Relaxed point defects in Be2ZnS3 (Cmc21)

Each is one defect in a periodic cell, named by the atoms that it adds and removes. Nearby atoms may have rearranged, and its site needn't be the most stable one. Unless it was free, the lattice is the bulk crystal's, which may come from another functional.

One S vacancy (Be24S35Zn12, charge +2), relaxed in r2SCAN+rVV10:
71
Lattice="-10.6326 0 0 -5.3163 9.2139 0 0 0 -11.6519" pbc="T T T"
Zn -10.639 5.084 -11.647
S -8.686 2.149 -9.543
S -1.93 2.134 -9.542
S -7.214 5.189 -9.537
S -3.404 5.197 -9.535
S -12.53 8.263 -9.532
S -8.728 8.271 -9.533
Zn -10.617 1.04 -9.305
S -5.319 1.897 -9.333
S -10.632 4.965 -9.33
S -5.321 8.014 -9.312
Be -7.112 0.994 -8.768
Be -3.527 0.993 -8.769
Be -12.436 4.089 -8.771
Be -8.826 4.091 -8.77
Zn -5.308 4.138 -8.751
Be -14.121 7.138 -8.77
Be -7.154 7.139 -8.769
Zn -10.627 7.206 -8.736
S -7.256 0.92 -6.63
S -3.396 0.934 -6.632
S -12.505 4.007 -6.633
S -8.757 4.019 -6.633
S -14.006 7.09 -6.638
S -7.277 7.083 -6.641
S -5.31 4.252 -6.428
S -10.632 7.318 -6.417
Zn -5.324 1.998 -5.825
Zn -10.637 5.094 -5.77
Be -7.139 5.136 -5.829
Be -3.487 5.133 -5.825
Be -12.419 8.202 -5.778
Be -8.847 8.202 -5.78
Be -8.391 2.281 -5.699
Be -2.235 2.272 -5.693
Zn -5.328 7.669 -5.722
S -8.714 2.138 -3.709
S -1.91 2.123 -3.707
S -7.214 5.192 -3.716
S -3.405 5.201 -3.712
S -12.532 8.261 -3.691
S -8.726 8.269 -3.692
S -5.319 1.894 -3.523
S -10.634 4.964 -3.495
S -5.322 8.046 -3.514
Be -7.109 0.992 -2.899
Be -3.531 0.988 -2.897
Zn -10.626 1.065 -2.948
Be -12.442 4.099 -2.898
Be -8.824 4.101 -2.897
Zn -5.31 4.136 -2.89
Be -14.127 7.141 -2.899
Be -7.147 7.14 -2.901
Zn -10.627 7.206 -2.88
S -7.221 0.947 -0.798
S -3.424 0.957 -0.797
S -12.543 4.028 -0.797
S -8.732 4.038 -0.797
S -14.042 7.099 -0.794
S -7.241 7.087 -0.796
S -10.629 1.175 -0.609
S -5.313 4.256 -0.593
S -10.632 7.325 -0.585
Zn -5.326 2.015 0
Be -8.794 2.09 -0.042
Be -1.834 2.089 -0.04
Be -7.119 5.143 -0.007
Be -3.507 5.143 -0.007
Zn -5.331 8.108 -0.023
Be -12.434 8.217 -0.004
Be -8.831 8.217 -0.005

One S vacancy (Be24S35Zn12, charge -2), relaxed in r2SCAN+rVV10:
71
Lattice="-10.6326 0 0 -5.3163 9.2139 0 0 0 -11.6519" pbc="T T T"
Be -1.759 2.047 -11.569
Be -3.49 5.144 -11.634
Zn -5.294 8.203 -11.507
S -8.627 2.153 -9.614
S -7.172 5.23 -9.562
S -12.515 8.239 -9.562
S -3.374 5.184 -9.519
S -8.705 8.257 -9.543
S -5.269 1.89 -9.375
S -1.775 2.039 -9.447
S -10.612 4.941 -9.35
S -5.278 8.162 -9.217
Be -7.102 1.005 -8.813
Be -3.461 1.006 -8.766
Be -8.763 4.058 -8.802
Zn -5.295 4.131 -8.754
Be -12.417 3.99 -8.726
Be -14.16 7.148 -8.684
Zn -10.611 7.19 -8.747
Be -7.056 7.186 -8.721
Zn -10.374 1.288 -7.825
S -7.218 0.898 -6.686
S -8.667 4.044 -6.679
S -3.554 0.915 -6.643
S -12.493 3.841 -6.596
S -14.093 7.074 -6.605
S -7.238 7.098 -6.628
S -5.289 4.246 -6.44
S -10.663 7.252 -6.433
Be -8.888 2.03 -6.159
Zn -5.395 2.011 -5.852
Zn -10.628 4.994 -5.874
Be -3.452 5.135 -5.868
Be -7.084 5.185 -5.864
Be -12.498 8.145 -5.887
Be -8.858 8.159 -5.877
Be -1.861 1.765 -5.761
Zn -5.95 9.042 -5.768
S -8.807 2.079 -3.874
S -1.948 2.114 -3.66
S -7.226 5.176 -3.731
S -3.398 5.188 -3.713
S -12.541 8.234 -3.738
S -8.726 8.259 -3.722
S -5.324 8.02 -3.578
S -5.355 1.884 -3.528
S -10.651 4.947 -3.535
Be -7.191 0.991 -3.003
Be -8.844 4.02 -2.996
Zn -10.66 1.015 -2.917
Be -3.534 0.988 -2.903
Be -12.463 4.061 -2.899
Zn -5.311 4.135 -2.939
Be -14.178 7.146 -2.943
Zn -10.628 7.199 -2.937
Be -7.093 7.153 -2.932
S -7.225 0.931 -0.86
S -8.715 4.029 -0.856
S -3.399 0.95 -0.777
S -12.538 3.999 -0.768
S -14.064 7.098 -0.795
S -7.182 7.111 -0.793
S -10.604 1.189 -0.608
S -5.298 4.249 -0.619
S -10.616 7.308 -0.619
Zn -5.331 1.999 -0.022
Be -8.784 2.081 -0.012
Zn -10.626 5.061 -0.004
Be -7.106 5.155 -0.026
Be -12.44 8.199 -0.024
Be -8.804 8.201 -0.003

One S vacancy (Be24S35Zn12, charge +1, atomic moments summing to 0.4 μB), relaxed in r2SCAN+rVV10:
71
Lattice="-10.6326 0 0 -5.3163 9.2139 0 0 0 -11.6519" pbc="T T T"
Zn -10.639 5.08 -11.649
S -8.759 2.095 -9.497
S -1.869 2.085 -9.503
S -7.223 5.171 -9.541
S -3.396 5.181 -9.542
S -12.535 8.252 -9.54
S -8.722 8.264 -9.542
S -5.324 1.89 -9.345
S -10.634 4.956 -9.334
S -5.322 8.004 -9.335
Be -7.128 0.993 -8.772
Be -3.517 0.995 -8.772
Be -12.435 4.056 -8.765
Be -8.831 4.058 -8.763
Zn -5.308 4.134 -8.754
Be -14.13 7.123 -8.758
Be -7.145 7.125 -8.757
Zn -10.625 7.203 -8.751
Zn -10.631 0.988 -8.676
S -7.239 0.92 -6.634
S -3.415 0.93 -6.637
S -12.517 4.006 -6.63
S -8.739 4.024 -6.627
S -14.044 7.102 -6.635
S -7.235 7.101 -6.637
S -5.311 4.248 -6.433
S -10.632 7.311 -6.431
Zn -5.322 8.204 -5.93
Zn -5.323 2.003 -5.826
Be -2.104 2.189 -5.751
Zn -10.638 5.083 -5.786
Be -7.108 5.162 -5.828
Be -3.515 5.153 -5.825
Be -12.434 8.188 -5.809
Be -8.832 8.19 -5.813
Be -8.498 2.218 -5.745
S -8.72 2.132 -3.722
S -1.902 2.115 -3.723
S -7.211 5.192 -3.716
S -3.408 5.2 -3.714
S -12.531 8.257 -3.706
S -8.727 8.267 -3.707
S -5.321 8.063 -3.602
S -5.321 1.894 -3.519
S -10.635 4.963 -3.496
Be -7.119 0.99 -2.908
Be -3.522 0.989 -2.909
Zn -10.625 1.05 -2.931
Be -12.446 4.084 -2.907
Be -8.822 4.089 -2.905
Zn -5.31 4.138 -2.901
Be -14.153 7.155 -2.936
Zn -10.627 7.208 -2.891
Be -7.12 7.155 -2.938
S -7.234 0.946 -0.793
S -3.414 0.956 -0.795
S -12.541 4.009 -0.792
S -8.733 4.02 -0.791
S -14.057 7.1 -0.814
S -7.221 7.091 -0.814
S -10.631 1.177 -0.619
S -5.313 4.251 -0.597
S -10.631 7.321 -0.592
Zn -5.326 2.01 -0.008
Be -8.832 2.064 0.001
Be -1.8 2.063 0
Be -7.122 5.144 -0.015
Be -3.505 5.142 -0.017
Be -12.445 8.21 -0.013
Be -8.819 8.21 -0.015
Zn -5.324 8.15 -0.007

One S vacancy (Be24S35Zn12, charge -3, atomic moments summing to 0.4 μB), loosely relaxed in r2SCAN+rVV10:
71
Lattice="-10.6326 0 0 -5.3163 9.2139 0 0 0 -11.6519" pbc="T T T"
Be -1.759 2.042 -11.577
Be -8.803 2.064 -11.648
Zn -10.627 5.067 -11.642
Be -3.486 5.146 -11.638
Zn -5.31 8.148 -11.562
S -8.659 2.137 -9.598
S -7.187 5.21 -9.562
S -12.511 8.238 -9.558
S -1.793 2.044 -9.478
S -3.368 5.167 -9.528
S -8.702 8.256 -9.543
S -5.283 1.884 -9.361
S -10.612 4.942 -9.341
S -5.274 8.08 -9.318
Be -7.13 1.008 -8.792
Be -3.452 1.013 -8.759
Be -8.774 4.038 -8.784
Zn -5.298 4.133 -8.757
Be -12.414 3.973 -8.734
Be -14.169 7.134 -8.71
Zn -10.607 7.192 -8.737
Be -7.043 7.175 -8.731
Zn -10.41 1.189 -7.689
S -7.255 0.924 -6.663
S -8.652 4.064 -6.666
S -3.525 0.941 -6.634
S -12.494 3.845 -6.601
S -14.066 7.064 -6.626
S -7.238 7.092 -6.641
S -5.286 4.249 -6.443
S -10.651 7.267 -6.427
Be -8.951 2.081 -6.067
Zn -5.396 2.005 -5.864
Zn -10.622 4.983 -5.879
Be -3.444 5.134 -5.883
Be -7.084 5.196 -5.871
Be -12.494 8.162 -5.897
Be -8.828 8.181 -5.882
Zn -5.946 9.071 -5.846
Be -1.79 1.786 -5.725
S -8.778 2.099 -3.816
S -7.222 5.18 -3.731
S -3.4 5.196 -3.722
S -12.535 8.246 -3.741
S -8.724 8.269 -3.726
S -1.969 2.148 -3.631
S -5.314 8.017 -3.607
S -5.352 1.886 -3.526
S -10.648 4.952 -3.532
Zn -10.671 1.021 -2.973
Be -7.178 1.004 -2.978
Be -8.833 4.029 -2.973
Be -14.172 7.152 -2.956
Be -7.087 7.161 -2.957
Be -3.535 1.001 -2.898
Be -12.471 4.08 -2.886
Zn -5.306 4.136 -2.945
Zn -10.623 7.203 -2.944
S -7.22 0.933 -0.842
S -3.408 0.951 -0.775
S -12.532 4.004 -0.766
S -8.722 4.023 -0.84
S -14.04 7.09 -0.817
S -7.213 7.094 -0.824
S -10.61 1.166 -0.634
S -5.297 4.252 -0.622
S -10.616 7.312 -0.62
Zn -5.33 2.003 -0.006
Be -7.11 5.152 -0.022
Be -12.434 8.2 -0.02
Be -8.806 8.203 -0.003

One interstitial S atom (Be24S37Zn12, charge -2), loosely relaxed in r2SCAN+rVV10:
73
Lattice="-10.6326 0 0 -5.3163 9.2139 0 0 0 -11.6519" pbc="T T T"
Zn -5.306 1.987 -11.638
Be -8.884 2.133 -11.621
Zn -5.367 8.155 -11.638
Be -1.538 2.359 -11.508
S -10.949 3.72 -10.567
S -3.32 5.166 -9.6
S -8.746 8.209 -9.552
S -8.685 2.095 -9.472
S -7.205 5.135 -9.541
S -12.554 8.255 -9.549
S -2.037 1.928 -9.408
S -5.335 1.856 -9.317
S -5.329 7.991 -9.335
Be -12.179 4.063 -8.977
Zn -5.235 4.128 -8.788
Be -14.139 7.091 -8.779
Be -7.152 7.091 -8.758
Be -3.577 0.889 -8.68
Be -7.136 0.979 -8.726
Zn -10.65 1.059 -8.745
Be -8.783 4.059 -8.61
Zn -10.656 7.384 -8.622
S -10.465 5.207 -8.367
S -14.052 7.093 -6.652
S -7.225 0.924 -6.602
S -3.441 0.921 -6.577
S -12.646 3.941 -6.557
S -7.277 7.059 -6.628
S -8.572 3.893 -6.481
S -5.304 4.239 -6.471
S -10.629 1.153 -6.419
S -10.673 7.498 -6.262
Zn -10.646 5.087 -6.024
Be -3.523 5.122 -5.877
Zn -5.352 8.116 -5.866
Be -8.799 1.997 -5.791
Zn -5.33 2.01 -5.814
Be -1.833 2.047 -5.834
Be -7.076 5.115 -5.82
Be -8.839 8.234 -5.764
Be -12.484 8.252 -5.773
S -3.485 5.246 -3.792
S -8.733 2.085 -3.696
S -1.921 2.067 -3.739
S -7.192 5.2 -3.725
S -12.588 8.27 -3.666
S -8.714 8.268 -3.664
S -10.645 4.963 -3.63
S -5.337 1.89 -3.498
S -5.35 8.034 -3.542
Be -12.53 4.075 -3.125
Be -8.807 4.063 -3.016
Zn -10.647 7.198 -2.987
Be -7.146 1.008 -2.867
Be -3.527 1 -2.857
Zn -10.649 1.055 -2.912
Zn -5.311 4.133 -2.883
Be -7.131 7.135 -2.903
Be -14.194 7.152 -2.92
S -12.807 4.024 -1.129
S -8.655 4.021 -0.957
S -7.247 0.972 -0.761
S -3.408 0.972 -0.775
S -14.096 7.125 -0.808
S -7.254 7.084 -0.791
S -10.664 7.386 -0.654
S -10.614 1.132 -0.631
S -5.358 4.253 -0.582
Zn -10.748 5.148 -0.509
Be -3.534 5.154 -0.075
Be -7.164 5.127 -0.025
Be -12.474 8.237 -0.021
Be -8.841 8.25 -0.027

One interstitial S atom (Be24S37Zn12, charge -1, atomic moments summing to 0.7 μB), loosely relaxed in r2SCAN+rVV10:
73
Lattice="-10.6326 0 0 -5.3163 9.2139 0 0 0 -11.6519" pbc="T T T"
Zn -5.316 2.004 -11.636
Be -8.858 2.132 -11.634
Zn -5.342 8.167 -11.643
Be -1.706 2.232 -11.549
S -11.044 3.925 -10.482
S -3.376 5.18 -9.582
S -12.556 8.248 -9.55
S -8.735 8.209 -9.556
S -8.711 2.119 -9.489
S -7.18 5.151 -9.536
S -2.056 1.937 -9.422
S -5.352 1.854 -9.321
S -5.328 8.012 -9.338
Be -12.376 4.014 -8.883
Zn -5.253 4.115 -8.761
Be -14.153 7.108 -8.765
Be -3.599 0.884 -8.685
Be -7.156 0.981 -8.735
Zn -10.657 1.062 -8.747
Be -7.135 7.103 -8.749
Zn -10.644 7.355 -8.673
Be -8.698 4.049 -8.59
S -10.42 5.144 -8.522
S -7.225 0.912 -6.608
S -3.452 0.906 -6.585
S -12.629 3.944 -6.599
S -14.057 7.084 -6.645
S -7.251 7.061 -6.623
S -8.594 3.923 -6.476
S -5.306 4.229 -6.45
S -10.629 1.165 -6.427
S -10.657 7.403 -6.323
Zn -10.643 5.049 -5.999
Be -3.523 5.119 -5.869
Zn -5.338 8.136 -5.85
Be -8.801 1.998 -5.786
Zn -5.334 1.999 -5.804
Be -1.833 2.032 -5.845
Be -7.068 5.126 -5.8
Be -12.472 8.218 -5.8
Be -8.83 8.204 -5.786
S -3.462 5.227 -3.778
S -8.727 2.087 -3.69
S -1.909 2.066 -3.746
S -7.189 5.202 -3.71
S -12.572 8.265 -3.689
S -8.705 8.269 -3.681
S -10.642 4.955 -3.607
S -5.329 1.884 -3.492
S -5.335 8.044 -3.529
Be -12.511 4.056 -3.103
Be -8.802 4.062 -2.999
Zn -10.634 7.205 -3.005
Be -7.138 1 -2.879
Be -3.513 1.002 -2.876
Zn -10.638 1.064 -2.886
Zn -5.306 4.13 -2.889
Be -14.176 7.147 -2.926
Be -7.12 7.141 -2.903
S -12.756 4.004 -1.08
S -8.672 4.035 -0.923
S -7.251 0.976 -0.767
S -3.393 0.987 -0.769
S -14.078 7.119 -0.811
S -7.238 7.097 -0.789
S -10.651 7.428 -0.675
S -10.633 1.185 -0.588
S -5.348 4.258 -0.587
Zn -10.705 5.198 -0.555
Be -3.53 5.152 -0.061
Be -7.15 5.141 -0.02
Be -12.473 8.241 -0.021
Be -8.82 8.249 -0.022

One interstitial S atom (Be24S37Zn12, charge -3, atomic moments summing to 0.6 μB), relaxed in r2SCAN+rVV10:
73
Lattice="-10.6326 0 0 -5.3163 9.2139 0 0 0 -11.6519" pbc="T T T"
Zn -5.371 8.152 -11.641
Be -12.466 8.291 -11.609
Be -8.854 8.262 -11.612
Be -1.454 2.487 -11.544
S -10.902 3.983 -10.858
S -3.348 5.202 -9.603
S -1.949 2.04 -9.459
S -8.706 2.143 -9.514
S -7.218 5.175 -9.522
S -12.561 8.286 -9.49
S -8.702 8.266 -9.48
S -5.317 1.877 -9.318
Be -12.148 4.148 -9.285
S -5.322 8.02 -9.32
Zn -5.246 4.138 -8.766
Be -7.142 1.022 -8.716
Be -3.514 0.976 -8.675
Zn -10.629 1.083 -8.743
Be -14.136 7.119 -8.742
Be -7.134 7.122 -8.711
Be -8.772 4.073 -8.617
Zn -10.629 7.337 -8.645
S -10.543 5.103 -8.384
S -7.202 0.915 -6.592
S -3.428 0.908 -6.561
S -14.048 7.09 -6.62
S -7.25 7.068 -6.591
S -12.718 3.912 -6.513
S -8.527 3.893 -6.525
S -10.619 1.176 -6.423
S -5.294 4.247 -6.445
S -10.658 7.44 -6.292
Zn -10.694 5 -6.061
Be -8.777 2.003 -5.804
Zn -5.314 2.014 -5.79
Be -1.842 2.054 -5.792
Be -7.059 5.118 -5.806
Be -3.519 5.114 -5.814
Zn -5.329 8.146 -5.836
Be -12.445 8.227 -5.761
Be -8.858 8.205 -5.736
S -8.697 2.036 -3.715
S -1.921 2.003 -3.714
S -10.605 4.811 -3.741
S -7.15 5.182 -3.721
S -3.448 5.248 -3.737
S -12.544 8.24 -3.65
S -8.781 8.189 -3.627
S -5.315 1.884 -3.475
S -5.348 8.025 -3.516
Be -12.489 4.037 -3.063
Be -8.76 4.016 -3.039
Be -7.11 0.975 -2.86
Zn -10.631 1.053 -2.906
Be -7.149 7.12 -2.89
Be -14.168 7.154 -2.893
Be -3.533 0.925 -2.825
Zn -5.26 4.123 -2.818
Zn -10.708 7.039 -2.809
S -2.527 3.773 -1.154
S -8.604 3.994 -1.013
Zn -11.02 5.25 -0.99
S -3.409 0.903 -0.765
S -7.25 0.988 -0.754
S -14.074 7.126 -0.787
S -7.269 7.088 -0.77
S -10.604 1.153 -0.62
S -5.429 4.272 -0.526
S -10.672 7.511 -0.444
Be -3.596 5.148 -0.068
Zn -5.275 1.971 -0.01
Be -8.852 2.163 -0.037
Be -7.222 5.131 -0.025

One interstitial Zn atom (Be24S36Zn13, charge +2), relaxed in r2SCAN+rVV10:
73
Lattice="-10.6326 0 0 -5.3163 9.2139 0 0 0 -11.6519" pbc="T T T"
Zn -5.346 2.041 -11.646
Be -7.119 5.165 -11.629
Be -3.538 5.162 -11.635
Zn -5.346 8.094 -11.629
Zn -10.633 3.028 -10.656
S -8.733 2.129 -9.521
S -1.903 2.111 -9.528
S -7.215 5.19 -9.519
S -3.421 5.197 -9.525
S -12.556 8.255 -9.539
S -8.715 8.268 -9.54
S -10.646 4.981 -9.354
S -5.333 1.895 -9.342
S -5.329 8.006 -9.336
Be -7.081 0.95 -8.707
Be -3.588 0.95 -8.706
Be -12.506 4.106 -8.682
Be -8.779 4.114 -8.677
Zn -5.313 4.136 -8.697
Be -14.154 7.131 -8.712
Be -7.135 7.134 -8.71
Zn -10.63 7.322 -8.709
Zn -10.631 0.945 -8.617
S -7.242 0.95 -6.626
S -3.43 0.96 -6.626
S -12.558 4.027 -6.605
S -8.741 4.041 -6.601
S -14.066 7.104 -6.612
S -7.232 7.097 -6.609
S -10.641 1.187 -6.375
S -5.326 4.259 -6.407
S -10.642 7.319 -6.429
Zn -5.338 2.019 -5.828
Be -8.824 2.085 -5.826
Be -1.829 2.082 -5.826
Zn -10.652 5.085 -5.815
Be -7.126 5.157 -5.81
Be -3.526 5.155 -5.815
Zn -5.331 8.143 -5.789
Be -12.46 8.214 -5.834
Be -8.825 8.215 -5.836
S -8.724 2.147 -3.707
S -1.918 2.129 -3.707
S -7.227 5.196 -3.691
S -3.417 5.209 -3.696
S -12.557 8.269 -3.724
S -8.721 8.281 -3.725
S -5.331 1.904 -3.527
S -10.65 4.983 -3.503
S -5.332 8.043 -3.483
Be -7.126 1.007 -2.961
Be -3.537 1.006 -2.959
Zn -10.632 1.078 -2.997
Be -12.455 4.084 -2.953
Zn -10.635 7.245 -2.979
Be -8.846 4.089 -2.948
Zn -5.316 4.139 -2.914
Be -14.152 7.152 -2.915
Be -7.144 7.151 -2.919
S -7.203 0.939 -0.83
S -3.477 0.949 -0.827
S -12.552 4.024 -0.786
S -8.763 4.042 -0.775
S -14.057 7.107 -0.788
S -7.254 7.094 -0.791
S -10.643 1.176 -0.611
S -5.33 4.266 -0.593
S -10.643 7.44 -0.648
Zn -10.671 5.294 -0.158
Be -8.714 2.029 -0.09
Be -1.941 2.023 -0.086
Be -12.474 8.232 0
Be -8.816 8.231 -0.002

One interstitial Be atom (Be25S36Zn12, charge +2), relaxed in r2SCAN+rVV10:
73
Lattice="-10.6326 0 0 -5.3163 9.2139 0 0 0 -11.6519" pbc="T T T"
Be -12.38 4.086 -10.434
S -8.703 2.111 -9.548
S -1.86 2.145 -9.514
S -3.368 5.141 -9.516
S -7.229 5.179 -9.54
S -12.521 8.251 -9.542
S -8.688 8.277 -9.541
S -5.321 1.874 -9.358
S -10.71 4.941 -9.374
S -5.303 7.997 -9.35
Be -8.805 4.023 -8.751
Zn -10.527 1.001 -8.709
Be -7.118 0.988 -8.733
Be -3.558 0.987 -8.724
Zn -5.368 4.075 -8.713
Be -7.115 7.13 -8.726
Be -14.11 7.181 -8.723
Zn -10.607 7.266 -8.74
Be -12.439 4.066 -8.398
S -7.22 0.941 -6.629
S -3.411 0.96 -6.628
S -8.736 4.022 -6.647
S -14.04 7.092 -6.626
S -7.218 7.083 -6.625
S -10.624 1.169 -6.428
S -12.525 4.015 -6.441
S -5.305 4.247 -6.43
S -10.617 7.319 -6.445
Zn -5.324 2.004 -5.815
Be -1.795 2.011 -5.794
Be -8.814 2.063 -5.84
Zn -10.569 5.115 -5.783
Be -7.118 5.14 -5.844
Be -3.539 5.166 -5.797
Zn -5.322 8.141 -5.82
Be -12.43 8.212 -5.837
Be -8.806 8.211 -5.844
S -8.71 2.121 -3.725
S -1.878 2.09 -3.685
S -7.209 5.18 -3.726
S -3.412 5.197 -3.688
S -12.526 8.253 -3.722
S -8.696 8.273 -3.726
S -5.311 1.882 -3.512
S -10.605 4.985 -3.481
S -5.307 8.019 -3.515
Be -12.411 4.076 -3.123
Zn -10.584 1.037 -2.926
Be -7.122 0.992 -2.937
Be -3.512 0.99 -2.927
Be -8.795 4.053 -2.94
Zn -5.321 4.117 -2.929
Be -7.117 7.133 -2.932
Be -14.132 7.153 -2.926
Zn -10.604 7.257 -2.94
S -7.23 0.936 -0.812
S -3.419 0.954 -0.798
S -12.519 4.015 -0.777
S -8.687 3.997 -0.81
S -14.038 7.1 -0.799
S -7.223 7.078 -0.806
S -10.609 1.156 -0.607
S -5.315 4.233 -0.607
S -10.618 7.38 -0.615
Zn -10.48 5.187 -0.164
Be -1.782 1.962 -0.074
Be -3.58 5.175 -0.083
Be -8.808 2.047 -0.009
Zn -5.339 1.99 -0.014
Be -7.105 5.148 -0.006
Zn -5.328 8.129 -0.007
Be -12.444 8.226 -0.004
Be -8.788 8.217 -0.008

S in place of one Zn atom (Be24S37Zn11, charge +2), loosely relaxed in r2SCAN+rVV10:
72
Lattice="-10.6326 0 0 -5.3163 9.2139 0 0 0 -11.6519" pbc="T T T"
S -2.1 2.249 -9.557
S -3.449 5.221 -9.553
S -8.647 2.117 -9.491
S -7.22 5.185 -9.541
S -12.497 8.244 -9.538
S -8.702 8.296 -9.543
S -5.364 1.918 -9.373
S -10.649 4.957 -9.355
S -5.251 7.949 -9.319
Be -7.061 0.933 -8.699
S -10.57 0.987 -8.732
Be -3.583 1.007 -8.738
Be -12.47 4.142 -8.729
Be -8.859 4.142 -8.698
Zn -5.312 4.136 -8.713
Be -14.029 7.119 -8.697
Be -7.204 7.128 -8.707
Zn -10.586 7.196 -8.735
S -7.191 0.925 -6.612
S -3.444 0.95 -6.637
S -10.594 1.123 -6.611
S -12.536 4.031 -6.628
S -8.736 4.034 -6.616
S -14.012 7.088 -6.606
S -7.24 7.086 -6.618
S -5.311 4.253 -6.419
S -10.617 7.31 -6.429
Be -8.695 2.11 -5.853
Be -1.922 2.113 -5.875
Zn -5.318 2.025 -5.791
Zn -10.641 5.085 -5.79
Be -7.114 5.135 -5.811
Be -3.505 5.129 -5.811
Zn -5.311 7.996 -5.799
Be -12.406 8.198 -5.796
Be -8.835 8.212 -5.811
S -1.873 2.098 -3.768
S -8.745 2.107 -3.749
S -7.217 5.18 -3.707
S -3.406 5.191 -3.709
S -12.523 8.251 -3.701
S -8.723 8.262 -3.71
S -5.32 1.893 -3.506
S -10.631 4.964 -3.506
S -5.317 8.049 -3.52
Be -7.13 0.989 -2.936
Be -3.508 0.991 -2.944
Zn -10.63 1.065 -2.883
Be -12.436 4.07 -2.945
Be -8.832 4.065 -2.932
Zn -5.309 4.135 -2.907
Be -14.131 7.139 -2.925
Be -7.135 7.138 -2.925
Zn -10.621 7.204 -2.899
S -7.243 0.942 -0.802
S -3.419 0.958 -0.82
S -12.55 4.027 -0.82
S -8.735 4.014 -0.793
S -14.049 7.107 -0.8
S -7.227 7.087 -0.794
S -5.318 4.253 -0.601
S -10.623 7.324 -0.594
S -10.658 1.184 -0.541
Be -8.83 2.059 -0.059
Zn -5.323 8.145 -0.062
Zn -5.327 2.009 -0.045
Be -1.857 2.103 -0.027
Zn -10.644 5.081 -0.025
Be -7.122 5.136 -0.026
Be -3.516 5.147 -0.035
Be -12.429 8.21 -0.02
Be -8.821 8.222 -0.023

S in place of one Zn atom (Be24S37Zn11, charge +1, atomic moments summing to 0.7 μB), relaxed in r2SCAN+rVV10:
72
Lattice="-10.6326 0 0 -5.3163 9.2139 0 0 0 -11.6519" pbc="T T T"
S -8.63 2.174 -9.571
S -2.093 2.301 -9.601
S -3.438 5.23 -9.552
S -7.222 5.185 -9.547
S -12.5 8.265 -9.544
S -8.67 8.313 -9.544
S -5.352 1.905 -9.365
S -10.637 4.985 -9.354
S -5.246 7.897 -9.283
Be -3.545 1.048 -8.764
Zn -10.574 7.227 -8.756
Be -7.123 0.996 -8.75
Be -12.455 4.145 -8.747
Be -8.849 4.082 -8.749
Zn -5.312 4.132 -8.742
Be -14.021 7.12 -8.702
Be -7.17 7.102 -8.723
S -10.917 0.763 -8.55
S -7.215 0.93 -6.635
S -3.42 0.956 -6.646
S -12.532 4.007 -6.633
S -8.739 4.016 -6.638
S -14.009 7.078 -6.603
S -7.245 7.07 -6.62
S -10.607 1.085 -6.445
S -5.308 4.246 -6.436
S -10.613 7.314 -6.44
Be -8.735 2.088 -5.852
Zn -5.321 2.01 -5.824
Be -1.869 2.076 -5.844
Zn -10.638 5.079 -5.821
Be -7.121 5.118 -5.827
Be -3.496 5.116 -5.823
Zn -5.317 7.989 -5.767
Be -12.407 8.207 -5.815
Be -8.828 8.216 -5.825
S -8.737 2.112 -3.733
S -1.879 2.107 -3.734
S -7.214 5.182 -3.715
S -3.407 5.195 -3.713
S -12.521 8.253 -3.711
S -8.717 8.264 -3.713
S -5.32 1.895 -3.523
S -10.629 4.969 -3.524
S -5.313 8.036 -3.488
Be -7.124 0.992 -2.932
Be -3.511 0.997 -2.937
Zn -10.626 1.066 -2.872
Be -12.435 4.082 -2.945
Be -8.83 4.073 -2.934
Zn -5.308 4.133 -2.914
Be -14.126 7.14 -2.915
Be -7.132 7.136 -2.914
Zn -10.618 7.203 -2.908
S -7.23 0.952 -0.812
S -3.414 0.967 -0.822
S -12.544 4.046 -0.831
S -8.731 4.032 -0.812
S -14.044 7.112 -0.791
S -7.212 7.1 -0.785
S -10.645 1.197 -0.556
S -5.314 4.257 -0.609
S -10.614 7.333 -0.601
Zn -5.322 2.012 -0.025
Be -8.81 2.084 -0.018
Be -1.842 2.12 -0.029
Zn -10.639 5.084 -0.017
Be -7.121 5.143 -0.023
Be -3.51 5.151 -0.027
Be -12.422 8.224 -0.019
Be -8.811 8.233 -0.016
Zn -5.31 8.172 -0.032

S in place of one Be atom (Be23S37Zn12, charge +2), loosely relaxed in r2SCAN+rVV10:
72
Lattice="-10.6326 0 0 -5.3163 9.2139 0 0 0 -11.6519" pbc="T T T"
Zn -5.227 2.028 -11.628
S -8.873 2.068 -11.636
Be -1.883 2.147 -11.598
Zn -10.746 5.147 -11.597
Be -3.515 5.142 -11.649
Be -7.059 5.166 -11.612
Zn -5.301 8.019 -11.607
Be -12.4 8.133 -11.637
Be -8.806 8.213 -11.631
S -1.912 2.128 -9.519
S -7.213 5.178 -9.526
S -3.412 5.197 -9.538
S -12.534 8.248 -9.545
S -8.718 8.268 -9.531
S -5.324 1.896 -9.342
S -8.79 2.114 -9.323
S -10.65 4.977 -9.325
S -5.321 8.027 -9.329
Be -7.065 0.946 -8.724
Be -3.522 0.993 -8.733
Be -12.459 4.086 -8.719
Zn -5.301 4.136 -8.709
Be -8.845 4.169 -8.7
Be -14.137 7.131 -8.729
Be -7.137 7.139 -8.731
Zn -10.618 7.22 -8.716
Zn -10.747 0.997 -8.647
S -7.225 0.945 -6.627
S -3.41 0.955 -6.629
S -12.546 4.018 -6.62
S -8.733 4.035 -6.608
S -14.049 7.096 -6.628
S -7.223 7.091 -6.624
S -10.63 1.173 -6.377
S -5.307 4.251 -6.421
S -10.618 7.328 -6.426
Be -12.435 8.196 -5.856
Zn -5.311 2.012 -5.847
Be -8.811 2.075 -5.839
Be -1.817 2.08 -5.832
Zn -10.656 5.091 -5.84
Be -3.502 5.144 -5.833
Be -7.105 5.151 -5.843
Zn -5.319 8.126 -5.82
Be -8.813 8.218 -5.834
S -8.685 2.128 -3.691
S -1.896 2.127 -3.707
S -7.2 5.193 -3.719
S -3.398 5.197 -3.713
S -12.523 8.237 -3.745
S -8.706 8.27 -3.714
S -5.282 1.897 -3.54
S -10.639 4.964 -3.533
S -5.307 8.023 -3.5
Zn -10.614 1.057 -3.078
Be -7.062 0.968 -3.024
Be -8.829 4.102 -3.021
Be -3.491 0.994 -2.936
Be -12.442 4.081 -2.934
Zn -5.297 4.133 -2.933
Be -14.124 7.135 -2.934
Be -7.125 7.144 -2.938
Zn -10.613 7.205 -2.947
S -6.973 0.795 -0.903
S -3.35 0.942 -0.804
S -12.552 4.028 -0.802
S -8.785 4.241 -0.85
S -14.026 7.094 -0.805
S -7.223 7.085 -0.8
S -10.701 1.151 -0.629
S -5.314 4.241 -0.611
S -10.594 7.325 -0.625
